Relaxed surfaces of GaO3Al (P21/m)

Miller indices refer to the conventional cell with roughly a = 12.1 Å, b = 3.0 Å, c = 5.7 Å, beta = 103.9°. A slab's termination, or an adsorbate's site, needn't be the most stable one. Unless it was free, the lattice is the bulk crystal's, which may come from another functional.

A (100) slab with F added as an adsorbate (12 Al, 1 F, 12 Ga and 36 O atoms, net moment 1 μB), relaxed in r2SCAN with the first 30 atoms held:
61
Lattice="2.9716 5.71 0 -5.9432 5.71 0 0 0 23.8105" pbc="T T F"
O -2.229 2.334 5.758
O 0.743 2.334 5.758
O -2.229 4.822 5.781
O 0.743 4.822 5.781
O -2.229 8.044 5.758
O -2.229 10.532 5.781
Ga -3.714 3.575 6.058
Ga -0.743 3.575 6.058
Ga -3.714 9.285 6.058
Ga -5.2 6.439 6.669
Ga -2.229 6.439 6.669
Ga 0.743 6.439 6.669
O -0.743 0.746 7.753
O -3.714 6.456 7.753
O -0.743 6.456 7.753
O -0.743 3.551 7.973
O -3.714 9.261 7.973
O -0.743 9.261 7.973
Al -2.229 3.583 8.925
Al 0.743 3.583 8.925
Al -2.229 9.293 8.925
Al -3.714 6.357 9.607
Al -0.743 6.357 9.607
Al 2.229 6.357 9.607
O -5.2 5.175 9.681
O -2.229 5.175 9.681
O 0.743 5.175 9.681
O 0.743 2.004 9.784
O -2.229 7.714 9.784
O 0.743 7.714 9.784
O -0.743 0.819 11.524
O -3.715 6.523 11.525
O -0.742 6.53 11.524
O -0.747 3.365 11.639
O -3.711 9.06 11.633
O -0.742 9.068 11.645
Al -2.226 2.175 11.707
Al 0.742 2.173 11.712
Al -2.23 7.878 11.697
Al 2.229 4.946 12.389
Al -3.724 4.953 12.407
Al -0.734 4.957 12.404
O 0.75 4.99 13.335
O -2.237 10.673 13.337
O -2.228 5.001 13.362
O -2.229 7.693 13.548
O 0.744 2.061 13.555
O 0.742 7.807 13.555
Ga -0.743 2.089 14.652
Ga -3.72 7.77 14.659
Ga -0.738 7.782 14.66
Ga 0.743 4.944 15.264
Ga -2.229 10.654 15.266
O -3.749 3.689 15.508
O -0.713 3.698 15.523
O -0.714 6.186 15.55
O 2.226 6.181 15.531
O -3.709 9.404 15.495
O -3.745 6.181 15.559
Ga -2.229 4.935 15.89
F -2.236 4.895 17.65

A (100) slab with F added as an adsorbate (12 Al, 1 F, 12 Ga and 36 O atoms, net moment 1 μB), relaxed in r2SCAN with the first 30 atoms held:
61
Lattice="2.9716 5.71 0 -5.9432 5.71 0 0 0 23.8105" pbc="T T F"
O -2.229 2.334 5.758
O 0.743 2.334 5.758
O -2.229 4.822 5.781
O 0.743 4.822 5.781
O -2.229 8.044 5.758
O -2.229 10.532 5.781
Ga -3.714 3.575 6.058
Ga -0.743 3.575 6.058
Ga -3.714 9.285 6.058
Ga -5.2 6.439 6.669
Ga -2.229 6.439 6.669
Ga 0.743 6.439 6.669
O -0.743 0.746 7.753
O -3.714 6.456 7.753
O -0.743 6.456 7.753
O -0.743 3.551 7.973
O -3.714 9.261 7.973
O -0.743 9.261 7.973
Al -2.229 3.583 8.925
Al 0.743 3.583 8.925
Al -2.229 9.293 8.925
Al -3.714 6.357 9.607
Al -0.743 6.357 9.607
Al 2.229 6.357 9.607
O -5.2 5.175 9.681
O -2.229 5.175 9.681
O 0.743 5.175 9.681
O 0.743 2.004 9.784
O -2.229 7.714 9.784
O 0.743 7.714 9.784
O -0.739 0.819 11.53
O -3.716 6.522 11.521
O -0.745 6.529 11.516
O -3.712 9.063 11.605
O -0.742 9.073 11.617
Al -2.242 2.17 11.72
Al 0.755 2.165 11.719
O -0.746 3.341 11.651
Al -2.227 7.884 11.706
Al -3.715 4.948 12.389
Al 2.23 4.939 12.364
Al -0.745 4.95 12.369
O -2.224 4.987 13.332
O 0.745 4.982 13.297
O -2.236 10.682 13.329
O -2.228 7.783 13.538
O 0.796 2.072 13.581
O 0.69 7.783 13.582
Ga -0.743 2.09 14.59
Ga -3.643 7.813 14.734
Ga -0.813 7.784 14.734
Ga -2.18 4.944 15.249
Ga 0.743 4.954 15.209
Ga -2.278 10.67 15.247
O -0.747 3.674 15.514
O -3.687 3.777 15.494
O -3.745 6.12 15.515
O -0.676 6.112 15.512
O 2.233 6.227 15.539
O -3.781 9.498 15.48
F -2.231 7.808 16.214

A (100) slab (12 Al, 12 Ga and 36 O atoms), relaxed in r2SCAN with the first 30 atoms held:
60
Lattice="2.9716 5.71 0 -5.9432 5.71 0 0 0 23.8105" pbc="T T F"
O -2.229 2.334 5.758
O 0.743 2.334 5.758
O -2.229 4.822 5.781
O 0.743 4.822 5.781
O -2.229 8.044 5.758
O -2.229 10.532 5.781
Ga -3.714 3.575 6.058
Ga -0.743 3.575 6.058
Ga -3.714 9.285 6.058
Ga -5.2 6.439 6.669
Ga -2.229 6.439 6.669
Ga 0.743 6.439 6.669
O -0.743 0.746 7.753
O -3.714 6.456 7.753
O -0.743 6.456 7.753
O -0.743 3.551 7.973
O -3.714 9.261 7.973
O -0.743 9.261 7.973
Al -2.229 3.583 8.925
Al 0.743 3.583 8.925
Al -2.229 9.293 8.925
Al -3.714 6.357 9.607
Al -0.743 6.357 9.607
Al 2.229 6.357 9.607
O -5.2 5.175 9.681
O -2.229 5.175 9.681
O 0.743 5.175 9.681
O 0.743 2.004 9.784
O -2.229 7.714 9.784
O 0.743 7.714 9.784
O -0.743 0.818 11.528
O -3.715 6.528 11.527
O -0.743 6.528 11.527
O -0.743 3.356 11.63
O -3.714 9.066 11.63
O -0.743 9.066 11.629
Al -2.229 2.176 11.704
Al 0.743 2.176 11.704
Al -2.229 7.886 11.704
Al -3.714 4.948 12.389
Al -0.743 4.948 12.389
Al 2.229 4.948 12.388
O -2.228 4.979 13.338
O 0.743 4.979 13.339
O -2.229 10.69 13.339
O 0.743 2.074 13.56
O -2.228 7.784 13.56
O 0.743 7.784 13.561
Ga -0.742 2.092 14.643
Ga -3.714 7.802 14.643
Ga -0.743 7.802 14.643
Ga -2.228 4.956 15.254
Ga 0.743 4.956 15.255
Ga -2.228 10.666 15.255
O -3.714 3.709 15.532
O -0.743 3.708 15.532
O -3.714 9.419 15.532
O -3.714 6.197 15.555
O -0.743 6.197 15.555
O 2.229 6.197 15.555
